Relaxed structures from a DFT study of these cases:
- N on O's site with added H near the interface of amorphous Al2O3 on bixbyite In2O3(001)
- N on O's site near the interface of amorphous Al2O3 on bixbyite In2O3(001)

They can include metastable forms and reference structures, such as a clean host or a free molecule. Learned potentials proposed many of the starting structures, and made any amorphous part.

A periodic cell (Al44In48NO137, charge +3), relaxed in r2SCAN:
230
Lattice="10.1571 0 0 0 10.1571 0 0 0 26.5713" pbc="T T T"
O 1.574 1.09 0.005
O 6.488 3.954 0.222
O 1.987 4.55 0.302
O 3.887 9.454 0.282
In 0.018 5.019 0.824
In 2.67 7.784 0.779
In 0.175 9.784 1.007
In 7.901 2.663 1.084
In 7.537 7.727 1.063
In 5.294 0.553 1.167
In 2.695 2.759 1.221
In 5.236 5.364 1.152
O 9.307 1.207 2.067
O 1.022 6.42 2.067
O 6.283 9.09 2.086
O 3.931 6.794 2.191
O 1.696 9.092 2.341
O 8.805 4.136 2.416
O 9.019 8.623 2.431
O 3.702 1.286 2.505
O 4.186 4.071 2.507
O 6.714 6.305 2.459
O 6.541 1.712 2.604
O 1.498 3.496 2.82
In 2.511 5.319 3.046
In 7.813 0.079 3.266
In 5.474 7.767 3.543
In 9.932 2.65 3.599
In 0.433 7.737 3.579
In 5.006 2.553 3.724
In 2.647 0.047 3.859
In 7.819 5.226 3.924
O 1.212 1.488 4.711
O 3.991 8.674 4.718
O 8.667 1.252 4.837
O 9.145 6.759 4.779
O 6.756 9.217 4.824
O 6.354 3.762 4.857
O 1.851 6.17 4.859
O 6.41 6.557 5.114
O 3.994 1.321 5.191
O 9.167 3.987 5.23
O 1.22 8.988 5.162
In 0.013 0.357 6.147
In 7.805 7.826 6.149
In 2.358 2.333 6.178
In 7.734 2.652 6.201
In 0.152 5.512 6.177
In 2.674 7.711 6.161
In 5.19 9.933 6.183
O 4.162 3.757 6.399
In 5.697 5.237 6.427
O 6.233 1.371 7.173
O 1.386 3.956 7.176
O 9.144 9.068 7.199
O 4.101 6.309 7.268
N 4.099 2.991 7.392
O 8.698 6.311 7.518
O 3.619 9.141 7.511
O 1.515 1.063 7.596
O 9.037 1.695 7.616
O 1.282 6.797 7.577
O 6.391 8.726 7.591
O 6.852 4.077 7.659
In 7.717 0.123 8.437
In 2.524 5.38 8.532
In 0.443 2.619 8.8
In 4.87 7.81 8.808
In 9.926 7.768 8.788
In 5.681 2.661 8.946
In 2.662 0.115 9.126
In 7.827 5.253 9.184
O 6.424 6.815 9.848
O 4.009 1.735 9.92
O 9.134 3.64 9.903
O 1.706 4.091 9.943
O 1.332 8.709 9.887
O 8.723 9.188 9.94
O 6.831 1.237 9.991
O 3.625 6.402 9.983
O 9.228 6.423 10.344
O 4.089 9.161 10.322
O 1.264 1.338 10.355
O 6.413 4.071 10.368
In 5.268 5.619 11.347
In 7.733 7.798 11.338
In 0.125 9.98 11.346
In 5.169 0.524 11.403
In 2.684 2.664 11.382
In 7.83 2.705 11.368
In 0.155 4.871 11.365
In 2.683 7.837 11.364
O 4.131 4.044 12.165
O 1.246 6.437 12.35
O 6.286 9.134 12.251
O 9.204 1.37 12.4
O 6.416 1.823 12.639
O 6.827 6.363 12.63
O 8.773 4.134 12.684
O 4.047 6.886 12.7
O 9.112 8.759 12.666
O 1.695 9.213 12.674
O 1.365 3.65 12.752
O 3.627 1.317 12.854
In 2.733 5.285 13.416
In 7.682 0.144 13.466
In 4.936 2.772 13.885
In 0.427 7.736 13.86
In 10.002 2.753 13.987
In 5.506 7.762 13.991
In 7.892 5.332 14.215
In 2.546 0.102 14.325
O 3.853 4.299 14.829
O 8.935 7.005 14.917
O 6.985 8.975 14.893
O 4.158 9.091 15.017
O 1.079 1.466 15.123
O 6.733 3.6 15.087
O 8.692 1.157 15.205
O 5.822 1.276 15.178
O 2.119 6.343 15.236
O 6.105 6.161 15.276
O 9.376 4.202 15.393
O 1.109 8.965 15.447
Al 7.267 2.033 15.803
Al 8.014 8.111 15.967
Al 4.777 0.211 16.082
Al 10.148 0.216 16.132
O 3.351 1.232 16.296
Al 6.035 4.748 16.281
Al 3.107 4.984 16.312
O 1.648 3.939 16.463
Al 1.738 7.361 16.69
Al 1.921 2.153 16.791
Al 0.091 4.816 16.792
O 9.136 9.098 16.939
O 4.642 4.11 17.158
O 0.194 6.548 17.262
O 7.49 4.897 17.389
O 7.049 7.64 17.352
O 5.651 9.999 17.527
O 0.618 1.138 17.567
O 7.337 2.119 17.558
O 3.047 6.266 17.592
O 1.457 8.597 17.991
Al 8.037 3.512 18.447
O 9.806 3.997 18.405
Al 7.479 6.33 18.401
Al 9.862 8.146 18.354
O 2.429 2.837 18.543
Al 5.881 8.445 18.481
Al 4.155 3.246 18.611
Al 6.536 0.887 18.709
O 4.198 8.234 18.954
O 5.958 6.52 19.245
Al 0.736 0.736 19.305
Al 3.806 6.433 19.3
Al 2.593 8.786 19.3
O 5.011 1.846 19.384
O 8.787 6.98 19.437
Al 1.107 3.607 19.503
O 6.841 9.447 19.566
O 9.749 9.532 19.638
O 6.916 3.952 19.716
O 4.206 4.604 19.718
O 2.436 0.308 19.79
O 7.713 1.485 20.025
O 2.196 7.275 20.11
O 0.284 2.2 20.239
Al 5.902 5.3 20.605
Al 8.227 9.89 20.649
O 1.825 4.733 20.679
Al 3.935 1.04 20.767
Al 6.506 2.586 20.913
O 4.375 6.352 21.21
Al 8.495 6.844 21.239
Al 1.534 6.342 21.426
Al 3.631 4.255 21.52
O 3.099 2.454 21.553
O 5.552 1.231 21.728
Al 9.324 2.309 21.663
O 7.246 5.744 21.712
O 5.447 3.944 21.789
O 7.849 8.43 21.78
O 3.735 9.495 21.773
O 9.147 0.567 22.04
O 9.992 6.187 21.966
O 7.792 3.005 22.096
Al 3.986 7.737 22.201
O 0.232 3.4 22.638
O 2.346 7.298 22.744
O 1.477 0.963 22.976
Al 1.929 2.825 22.955
Al 6.896 4.254 23.058
O 2.856 4.467 23.144
Al 2.926 0.001 23.179
Al 6.895 8.347 23.304
Al 10.154 0.058 23.38
Al 9.94 4.993 23.369
Al 5.7 1.212 23.467
O 5.186 7.772 23.525
O 0.104 8.54 23.898
O 6.861 10.047 23.973
O 4.079 0.936 24.124
O 8.399 4.729 24.121
O 6.152 2.744 24.175
O 6.058 5.381 24.164
O 7.913 7.425 24.384
Al 1.728 7.646 24.438
O 0.864 5.826 24.546
O 2.494 9.298 24.61
O 9.487 1.003 24.79
O 1.741 3.016 24.753
Al 4.842 6.426 24.884
Al 2.431 4.783 25.059
Al 7.463 5.856 25.171
Al 7.902 0.342 25.343
O 3.125 6.794 25.346
Al 9.422 7.794 25.332
Al 0.467 2.166 25.584
Al 5.313 3.249 25.623
Al 3.201 0.454 25.709
O 4.212 4.645 25.672
O 6.043 6.759 26.271
O 0.845 8.049 26.279
O 8.583 9.136 26.286
O 4.212 1.998 26.446
O 6.941 1.164 26.502
O 9.593 3.191 26.519
O 8.762 6.352 26.458

A periodic cell (Al44In48NO137, charge +3), relaxed in r2SCAN:
230
Lattice="10.1571 0 0 0 10.1571 0 0 0 26.5713" pbc="T T T"
O 6.594 4.01 0.115
O 2.023 4.534 0.207
O 3.89 9.397 0.31
In 0.113 4.977 0.902
In 2.675 7.702 0.863
In 0.215 9.767 1.007
In 7.923 2.652 1.083
In 5.296 5.36 1.149
In 7.575 7.707 1.083
In 5.305 0.509 1.188
In 2.737 2.777 1.165
O 9.331 1.187 2.065
O 1.19 6.362 2.125
O 6.307 9.052 2.111
O 4.23 3.998 2.296
O 3.993 6.747 2.288
O 8.854 4.111 2.404
O 9.055 8.603 2.43
O 1.72 9.094 2.373
O 3.688 1.278 2.515
O 6.769 6.279 2.474
O 6.528 1.669 2.579
O 1.491 3.55 2.708
In 7.835 0.067 3.275
In 2.673 5.217 3.267
In 10.007 2.63 3.582
In 0.468 7.716 3.562
In 5.5 7.727 3.586
In 4.951 2.565 3.704
In 2.648 0.114 3.897
In 7.916 5.222 3.905
O 6.607 3.575 4.628
O 8.763 1.215 4.826
O 1.327 1.641 4.784
O 9.143 6.776 4.787
O 3.988 8.677 4.752
O 6.779 9.161 4.835
O 1.798 6.304 4.898
O 3.759 4.088 5.065
O 1.185 9.096 5.133
O 9.277 3.988 5.218
O 6.343 6.46 5.178
O 4.069 1.306 5.287
In 5.536 4.759 5.956
In 2.577 2.668 6.114
In 2.548 7.863 6.134
In 0.128 0.461 6.191
In 7.85 2.613 6.165
In 0.169 5.539 6.192
In 7.774 7.773 6.176
In 5.225 9.918 6.177
O 6.309 1.35 7.15
O 9.164 9.102 7.17
O 1.342 4.041 7.277
O 1.74 1.275 7.537
O 6.852 4.029 7.474
O 8.746 6.336 7.533
O 3.627 9.018 7.548
O 9.129 1.683 7.63
O 1.333 6.867 7.606
O 6.387 8.722 7.619
O 4.631 5.695 7.654
N 4.13 4.587 8.104
In 7.725 0.159 8.41
In 0.447 2.668 8.802
In 5.625 2.708 8.774
In 2.267 5.431 8.794
In 9.889 7.824 8.79
In 4.905 7.938 8.935
In 2.641 0.181 9.099
In 7.755 5.257 9.078
O 3.966 1.853 9.804
O 6.771 1.299 9.932
O 9.054 3.671 9.855
O 6.4 6.84 9.872
O 1.3 8.775 9.879
O 8.683 9.228 9.945
O 3.564 6.571 9.981
O 1.546 4.103 10.123
O 1.241 1.365 10.344
O 6.333 4.111 10.257
O 9.17 6.443 10.321
O 4.044 9.288 10.351
In 7.767 2.737 11.298
In 5.23 5.637 11.333
In 7.714 7.814 11.346
In 0.08 10.024 11.339
In 5.17 0.622 11.361
In 2.632 2.689 11.406
In 0.033 4.91 11.429
In 2.644 7.921 11.396
O 4.08 4.083 12.147
O 6.257 9.183 12.217
O 9.146 1.404 12.373
O 1.196 6.479 12.353
O 6.38 1.887 12.618
O 6.783 6.384 12.633
O 8.679 4.133 12.687
O 4.008 6.913 12.694
O 9.081 8.788 12.667
O 1.647 9.271 12.683
O 3.605 1.351 12.829
O 1.311 3.675 12.809
In 2.684 5.311 13.415
In 7.636 0.172 13.454
In 4.906 2.798 13.887
In 0.387 7.767 13.867
In 9.951 2.752 13.991
In 5.476 7.773 13.981
In 7.846 5.344 14.227
In 2.526 0.129 14.329
O 3.824 4.317 14.817
O 8.9 7.015 14.913
O 6.958 8.982 14.879
O 4.133 9.104 15.003
O 1.047 1.471 15.126
O 6.697 3.608 15.094
O 8.664 1.167 15.194
O 5.805 1.276 15.154
O 2.098 6.348 15.241
O 6.068 6.169 15.283
O 9.34 4.211 15.39
O 1.091 8.973 15.45
Al 7.239 2.041 15.799
Al 7.984 8.124 15.963
Al 4.764 0.213 16.073
Al 10.128 0.219 16.133
O 3.337 1.243 16.275
Al 6.007 4.756 16.292
Al 3.081 4.982 16.309
O 1.621 3.939 16.458
Al 1.718 7.355 16.697
Al 1.9 2.154 16.788
Al 0.066 4.814 16.788
O 9.112 9.103 16.936
O 4.614 4.1 17.152
O 0.167 6.547 17.256
O 7.031 7.637 17.349
O 7.469 4.893 17.388
O 5.635 9.993 17.519
O 0.604 1.131 17.567
O 7.315 2.114 17.553
O 3.024 6.256 17.596
O 1.437 8.588 17.997
Al 8.02 3.504 18.444
O 9.788 3.989 18.399
Al 7.466 6.327 18.399
Al 9.839 8.143 18.353
O 2.414 2.828 18.533
Al 5.861 8.435 18.482
Al 4.14 3.233 18.609
Al 6.524 0.875 18.708
O 4.179 8.221 18.947
O 5.947 6.511 19.243
Al 0.725 0.722 19.305
Al 3.787 6.421 19.304
Al 2.576 8.77 19.309
O 4.999 1.833 19.381
O 8.773 6.971 19.435
Al 1.091 3.597 19.497
O 6.823 9.433 19.568
O 9.731 9.523 19.635
O 6.903 3.942 19.714
O 4.197 4.591 19.713
O 2.425 0.293 19.789
O 7.702 1.469 20.016
O 2.185 7.257 20.115
O 0.274 2.188 20.232
Al 5.892 5.289 20.604
O 1.818 4.718 20.667
Al 8.212 9.873 20.655
Al 3.933 1.015 20.769
Al 6.497 2.57 20.908
O 4.373 6.342 21.206
Al 8.493 6.824 21.239
Al 1.536 6.32 21.441
O 3.097 2.434 21.541
Al 3.624 4.231 21.506
O 5.554 1.208 21.724
Al 9.321 2.288 21.662
O 7.238 5.726 21.717
O 5.439 3.928 21.785
O 7.851 8.406 21.79
O 3.736 9.476 21.769
O 9.14 0.547 22.041
O 9.987 6.163 21.96
O 7.79 2.992 22.078
Al 3.991 7.722 22.207
O 0.227 3.38 22.627
O 2.351 7.286 22.751
Al 1.919 2.793 22.933
O 1.476 0.927 22.954
Al 6.896 4.222 23.057
O 2.839 4.457 23.114
Al 2.927 10.131 23.184
Al 6.923 8.302 23.333
Al 10.153 0.03 23.383
Al 9.932 4.972 23.369
Al 5.713 1.171 23.465
O 5.201 7.751 23.527
O 0.102 8.516 23.92
O 6.881 10.011 23.982
O 4.096 0.889 24.126
O 6.164 2.715 24.15
O 8.394 4.683 24.123
O 6.059 5.364 24.165
O 7.919 7.351 24.414
O 0.869 5.814 24.519
Al 1.737 7.621 24.46
O 2.501 9.27 24.614
O 1.756 2.977 24.719
O 9.501 0.986 24.792
Al 4.856 6.437 24.888
Al 2.445 4.761 25.001
Al 7.475 5.761 25.245
O 3.143 6.762 25.348
Al 7.921 0.319 25.354
Al 9.433 7.741 25.353
Al 0.491 2.145 25.582
Al 5.359 3.203 25.622
O 4.242 4.594 25.616
Al 3.224 0.399 25.723
O 6.05 6.747 26.28
O 0.868 8.006 26.301
O 8.601 9.108 26.291
O 4.258 1.953 26.441
O 6.949 1.166 26.489
O 9.639 3.175 26.532
O 8.798 6.305 26.499
O 1.605 1.067 26.564

A periodic cell (Al44In48NO137, charge +4, net moment 1 μB), relaxed in r2SCAN:
230
Lattice="10.1571 0 0 0 10.1571 0 0 0 26.5713" pbc="T T T"
O 6.431 4.015 0.204
O 3.902 9.541 0.289
O 1.987 4.574 0.413
In 2.695 7.885 0.826
In 10.144 5.092 0.861
In 7.904 2.728 1.046
In 0.176 9.859 0.995
In 7.535 7.802 1.063
In 5.327 0.616 1.155
In 5.279 5.435 1.219
In 2.693 2.765 1.288
O 9.309 1.272 2.047
O 1.021 6.48 2.076
O 6.284 9.145 2.097
O 3.948 6.851 2.223
O 1.695 9.167 2.342
O 8.797 4.18 2.408
O 9.027 8.688 2.426
O 3.726 1.306 2.524
O 4.199 4.114 2.505
O 6.747 6.37 2.476
O 6.564 1.768 2.588
O 1.537 3.518 2.916
In 2.514 5.369 3.032
In 7.821 0.127 3.271
In 9.922 2.68 3.599
In 0.426 7.796 3.582
In 5.505 7.819 3.579
In 5.018 2.574 3.714
In 2.663 0.079 3.884
In 7.821 5.26 3.941
O 1.211 1.502 4.702
O 4.01 8.735 4.728
O 8.681 1.276 4.841
O 9.151 6.794 4.774
O 6.772 9.24 4.837
O 6.32 3.775 4.862
O 1.862 6.196 4.854
O 6.408 6.551 5.134
O 4.01 1.396 5.229
O 9.14 4.013 5.217
O 1.243 9.011 5.168
In 2.363 2.461 6.087
In 0.057 0.382 6.162
In 7.749 2.657 6.214
In 0.156 5.54 6.156
In 2.696 7.723 6.151
In 7.805 7.821 6.165
In 5.21 9.964 6.205
In 5.597 5.164 6.352
O 4.106 3.563 6.795
O 1.332 3.984 7.137
O 6.304 1.348 7.211
O 4.114 6.343 7.199
O 9.185 9.064 7.193
O 8.714 6.303 7.514
O 3.646 9.143 7.511
O 1.647 1.162 7.556
O 9.093 1.68 7.609
O 6.81 4.064 7.634
O 1.303 6.808 7.569
O 6.416 8.72 7.599
N 3.981 3.666 8.052
In 7.769 0.095 8.428
In 2.522 5.381 8.527
In 0.481 2.619 8.78
In 9.944 7.737 8.778
In 4.9 7.782 8.781
In 5.753 2.572 8.945
In 2.689 0.093 9.103
In 7.833 5.213 9.147
O 6.441 6.774 9.842
O 4.064 1.673 9.901
O 9.134 3.595 9.877
O 1.695 4.079 9.945
O 1.357 8.685 9.88
O 8.754 9.147 9.95
O 6.883 1.167 10.016
O 3.652 6.385 9.959
O 1.291 1.3 10.336
O 9.239 6.382 10.327
O 4.115 9.125 10.313
O 6.443 4.015 10.355
In 2.711 2.626 11.343
In 0.16 4.825 11.333
In 5.288 5.563 11.304
In 7.76 7.744 11.318
In 2.721 7.797 11.332
In 0.155 9.923 11.331
In 5.201 0.466 11.399
In 7.847 2.653 11.351
O 4.157 3.988 12.137
O 1.272 6.384 12.32
O 6.316 9.075 12.252
O 9.219 1.291 12.383
O 6.441 1.772 12.649
O 6.859 6.306 12.62
O 1.379 3.588 12.725
O 8.791 4.077 12.655
O 4.076 6.827 12.67
O 9.146 8.669 12.688
O 1.726 9.154 12.678
O 3.645 1.259 12.832
In 2.763 5.223 13.361
In 7.697 0.086 13.463
In 0.498 7.683 13.822
In 10.036 2.647 13.915
In 4.933 2.689 13.892
In 5.526 7.697 13.957
In 7.849 5.22 14.177
In 2.594 0.032 14.31
O 3.815 4.216 14.8
O 7.073 8.838 14.848
O 9.011 6.903 15.028
O 4.193 9.01 15.002
O 1.08 1.345 15.083
O 6.663 3.535 15.1
O 8.697 1.077 15.207
O 5.865 1.15 15.178
O 2.146 6.304 15.192
O 9.257 4.007 15.321
O 6.143 6.114 15.254
O 1.102 8.857 15.488
Al 7.276 1.982 15.79
Al 8.009 8.056 16.039
Al 4.8 0.111 16.099
Al 10.141 0.162 16.113
O 3.376 1.16 16.233
O 1.584 3.807 16.323
Al 6.021 4.727 16.29
Al 3.022 4.908 16.262
Al 1.618 7.293 16.64
Al 1.939 2.059 16.731
Al 0.017 4.604 16.661
O -0.001 6.393 16.91
O 9.118 9.082 16.98
O 4.588 4.136 17.125
O 7.464 4.865 17.402
O 7.042 7.586 17.389
O 0.651 1.06 17.548
O 7.285 2.063 17.549
O 2.688 6.068 17.634
O 5.573 9.88 17.596
O 1.356 8.398 18.072
O 9.762 3.924 18.302
Al 7.982 3.451 18.445
Al 7.591 6.306 18.432
O 2.426 2.809 18.453
Al 9.775 8.336 18.501
Al 4.153 3.229 18.571
Al 5.836 8.294 18.609
Al 6.484 0.83 18.717
O 4.096 7.95 18.906
Al 0.777 0.795 19.317
Al 2.578 8.715 19.334
O 4.987 1.832 19.358
Al 1.092 3.638 19.36
Al 3.277 6.203 19.394
O 6.235 6.641 19.449
O 8.939 6.992 19.432
O 6.805 9.436 19.616
O 2.461 0.277 19.738
O 6.924 3.967 19.731
O 4.261 4.594 19.664
O 9.725 9.665 19.685
O 7.694 1.504 20.015
O 0.312 2.268 20.218
O 1.852 4.944 20.245
O 2.126 7.37 20.356
Al 5.933 5.369 20.625
Al 8.188 9.926 20.7
Al 3.939 1.047 20.763
Al 6.503 2.617 20.919
O 4.293 6.279 21.239
Al 8.566 6.83 21.272
Al 3.712 4.28 21.442
O 3.108 2.514 21.515
Al 9.294 2.338 21.627
O 5.547 1.266 21.721
Al 1.653 6.194 21.662
O 5.459 3.978 21.8
O 7.306 5.729 21.763
O 7.895 8.426 21.791
O 3.74 9.538 21.771
O 9.143 0.609 22.05
O 10.046 6.152 22.038
O 7.771 3.006 22.112
Al 3.962 7.752 22.176
O 0.166 3.42 22.61
O 2.505 4.71 22.702
Al 1.867 2.912 22.851
O 2.391 7.373 22.887
O 1.495 1.029 22.956
Al 6.925 4.287 23.078
Al 2.938 0.044 23.193
Al 6.905 8.362 23.303
Al 0.016 0.118 23.384
Al 9.941 4.997 23.437
Al 5.72 1.249 23.463
O 5.189 7.793 23.492
O 0.106 8.604 23.922
O 6.882 10.08 23.955
O 4.1 0.987 24.122
O 6.154 2.785 24.173
O 8.401 4.735 24.184
O 6.07 5.423 24.17
O 7.916 7.454 24.401
Al 1.738 7.762 24.521
O 0.841 5.867 24.644
O 1.753 3.184 24.667
O 2.475 9.412 24.657
O 9.517 1.079 24.79
Al 4.817 6.451 24.875
Al 2.34 4.908 25.242
Al 7.453 5.893 25.195
Al 7.924 0.402 25.322
Al 9.419 7.844 25.342
Al 0.503 2.273 25.545
O 4.124 4.678 25.461
O 3.112 6.871 25.454
Al 5.267 3.324 25.58
Al 3.224 0.549 25.719
O 6.014 6.787 26.282
O 0.845 8.121 26.302
O 8.584 9.197 26.28
O 6.96 1.222 26.481
O 4.208 2.078 26.455
O 9.618 3.276 26.502
O 8.746 6.413 26.485
O 1.598 1.21 26.559

A periodic cell (Al44In48NO137, charge +4, net moment 1 μB), relaxed in r2SCAN:
230
Lattice="10.1571 0 0 0 10.1571 0 0 0 26.5713" pbc="T T T"
O 6.596 4.067 0.122
O 2.128 4.546 0.236
O 3.912 9.402 0.263
In 0.1 5.02 0.8
In 2.647 7.766 0.805
In 0.181 9.779 1.001
In 7.948 2.696 1.08
In 7.573 7.727 1.106
In 5.306 0.515 1.181
In 2.711 2.727 1.215
In 5.261 5.376 1.168
O 9.313 1.216 2.037
O 1.082 6.433 2.017
O 6.312 9.091 2.1
O 3.955 6.79 2.197
O 1.708 9.099 2.335
O 8.818 4.158 2.401
O 9.052 8.63 2.434
O 3.715 1.265 2.513
O 4.208 4.045 2.464
O 6.723 6.304 2.463
O 6.565 1.719 2.564
O 1.465 3.542 2.721
In 2.547 5.319 3.04
In 7.841 0.087 3.285
In 9.936 2.667 3.593
In 0.466 7.731 3.585
In 5.503 7.772 3.584
In 5.03 2.527 3.71
In 2.655 0.056 3.884
In 7.827 5.23 3.938
O 1.245 1.542 4.688
O 4.013 8.711 4.715
O 8.7 1.266 4.828
O 1.852 6.193 4.816
O 9.157 6.771 4.763
O 6.772 9.216 4.827
O 6.315 3.751 4.852
O 6.42 6.524 5.13
O 4.017 1.381 5.224
O 9.15 3.997 5.207
O 1.25 9.016 5.154
In 2.386 2.46 6.124
In 0.071 0.389 6.166
In 7.758 2.649 6.22
In 0.142 5.53 6.179
In 2.701 7.719 6.159
In 7.809 7.81 6.171
In 5.218 9.958 6.212
In 5.602 5.14 6.361
O 4.131 3.505 6.869
O 1.33 3.988 7.139
O 6.311 1.351 7.206
O 4.111 6.325 7.181
O 9.185 9.07 7.175
O 8.718 6.311 7.514
O 3.644 9.146 7.504
O 1.642 1.159 7.555
O 9.104 1.688 7.604
O 6.845 4.072 7.628
O 1.303 6.812 7.555
O 6.415 8.72 7.589
N 4.01 3.712 8.118
In 7.765 0.107 8.432
In 2.518 5.391 8.548
In 0.469 2.643 8.799
In 4.894 7.802 8.795
In 9.95 7.761 8.787
In 5.775 2.606 8.964
In 2.686 0.114 9.113
In 7.831 5.243 9.169
O 6.439 6.804 9.838
O 4.048 1.719 9.882
O 9.128 3.627 9.888
O 1.357 8.716 9.87
O 8.755 9.172 9.933
O 6.888 1.195 10.019
O 1.673 4.111 9.961
O 3.641 6.428 9.961
O 1.291 1.336 10.331
O 9.237 6.415 10.33
O 4.112 9.164 10.313
O 6.444 4.056 10.372
In 5.283 5.609 11.332
In 7.75 7.785 11.332
In 0.144 9.982 11.34
In 5.19 0.506 11.412
In 2.695 2.67 11.364
In 7.856 2.701 11.383
In 0.156 4.872 11.367
In 2.701 7.842 11.357
O 4.139 4.04 12.148
O 1.256 6.441 12.341
O 6.304 9.118 12.251
O 9.23 1.365 12.404
O 6.43 1.812 12.641
O 6.838 6.352 12.62
O 8.79 4.131 12.69
O 4.059 6.879 12.688
O 9.124 8.755 12.658
O 1.705 9.212 12.668
O 3.636 1.314 12.831
O 1.381 3.645 12.755
In 2.741 5.286 13.404
In 7.702 0.134 13.465
In 4.941 2.771 13.872
In 0.431 7.729 13.853
In 10.018 2.754 13.989
In 5.512 7.763 13.979
In 7.897 5.331 14.212
In 2.549 0.1 14.316
O 3.868 4.312 14.823
O 8.937 7.004 14.916
O 6.983 8.98 14.895
O 4.16 9.093 15.007
O 1.081 1.453 15.122
O 6.73 3.603 15.075
O 8.693 1.154 15.207
O 5.817 1.284 15.182
O 2.108 6.334 15.233
O 6.114 6.174 15.273
O 9.368 4.192 15.398
O 1.111 8.952 15.45
Al 7.268 2.037 15.795
Al 8.003 8.103 15.965
Al 4.775 0.211 16.076
Al 10.14 0.207 16.129
O 3.35 1.231 16.301
Al 6.016 4.75 16.257
Al 3.096 4.989 16.3
O 1.644 3.935 16.462
Al 1.722 7.37 16.676
Al 1.914 2.145 16.783
Al 0.087 4.814 16.787
O 9.128 9.089 16.94
O 4.63 4.119 17.153
O 0.183 6.545 17.267
O 7.464 4.897 17.382
O 7.034 7.645 17.359
O 5.634 10.001 17.534
O 0.606 1.135 17.563
O 7.328 2.121 17.557
O 3.034 6.271 17.589
O 1.441 8.59 17.998
Al 9.847 8.132 18.35
Al 8.02 3.523 18.435
O 9.79 3.994 18.4
Al 7.453 6.324 18.395
O 2.418 2.828 18.545
Al 5.866 8.45 18.484
Al 4.14 3.247 18.593
Al 6.534 0.888 18.7
O 4.184 8.232 18.973
Al 0.722 0.729 19.295
Al 3.789 6.429 19.285
O 5.943 6.522 19.26
Al 2.574 8.78 19.302
O 5.014 1.866 19.39
O 8.761 6.956 19.446
Al 1.085 3.596 19.487
O 6.828 9.451 19.572
O 9.738 9.523 19.64
O 6.914 3.97 19.726
O 4.185 4.602 19.709
O 2.424 0.306 19.782
O 7.711 1.489 20.029
O 2.185 7.275 20.135
O 0.272 2.192 20.242
Al 5.871 5.297 20.604
Al 8.221 9.881 20.639
Al 3.909 1.039 20.748
O 1.793 4.72 20.674
Al 6.473 2.58 20.888
O 4.35 6.333 21.221
Al 8.457 6.816 21.238
Al 1.492 6.322 21.43
Al 3.593 4.255 21.494
Al 9.271 2.3 21.633
O 3.073 2.446 21.551
O 5.528 1.215 21.713
O 5.407 3.935 21.787
O 7.176 5.756 21.777
O 7.856 8.417 21.78
O 3.7 9.495 21.766
O 9.113 0.563 22.045
O 9.946 6.155 21.98
O 7.75 3.011 22.086
Al 3.932 7.741 22.157
O 0.171 3.378 22.657
O 2.308 7.285 22.754
Al 1.882 2.813 22.92
O 1.453 0.946 22.983
Al 6.822 4.23 23.049
O 2.807 4.474 23.111
Al 2.909 10.154 23.178
Al 6.92 8.352 23.293
Al 10.124 0.05 23.375
Al 5.691 1.189 23.44
Al 9.859 4.968 23.383
O 5.181 7.832 23.481
O 0.047 8.528 23.906
O 6.866 10.043 23.975
O 4.085 0.9 24.135
O 6.15 2.728 24.141
O 8.287 4.724 24.134
O 5.877 5.352 24.242
O 7.829 7.363 24.42
Al 1.684 7.632 24.443
O 0.819 5.787 24.556
O 2.486 9.267 24.605
O 1.757 2.994 24.724
O 9.485 1.001 24.805
Al 4.859 6.687 24.862
Al 2.436 4.767 24.954
Al 7.889 0.369 25.346
Al 7.393 5.772 25.289
O 3.133 6.739 25.317
Al 9.363 7.776 25.332
Al 0.495 2.149 25.564
O 4.254 4.496 25.62
Al 3.211 0.41 25.706
Al 5.427 3.105 25.674
O 6.002 6.799 26.293
O 0.827 8.024 26.259
O 8.546 9.147 26.29
O 6.896 1.281 26.436
O 4.246 1.955 26.478
O 9.658 3.212 26.506
O 8.748 6.335 26.486
O 1.601 1.074 26.565
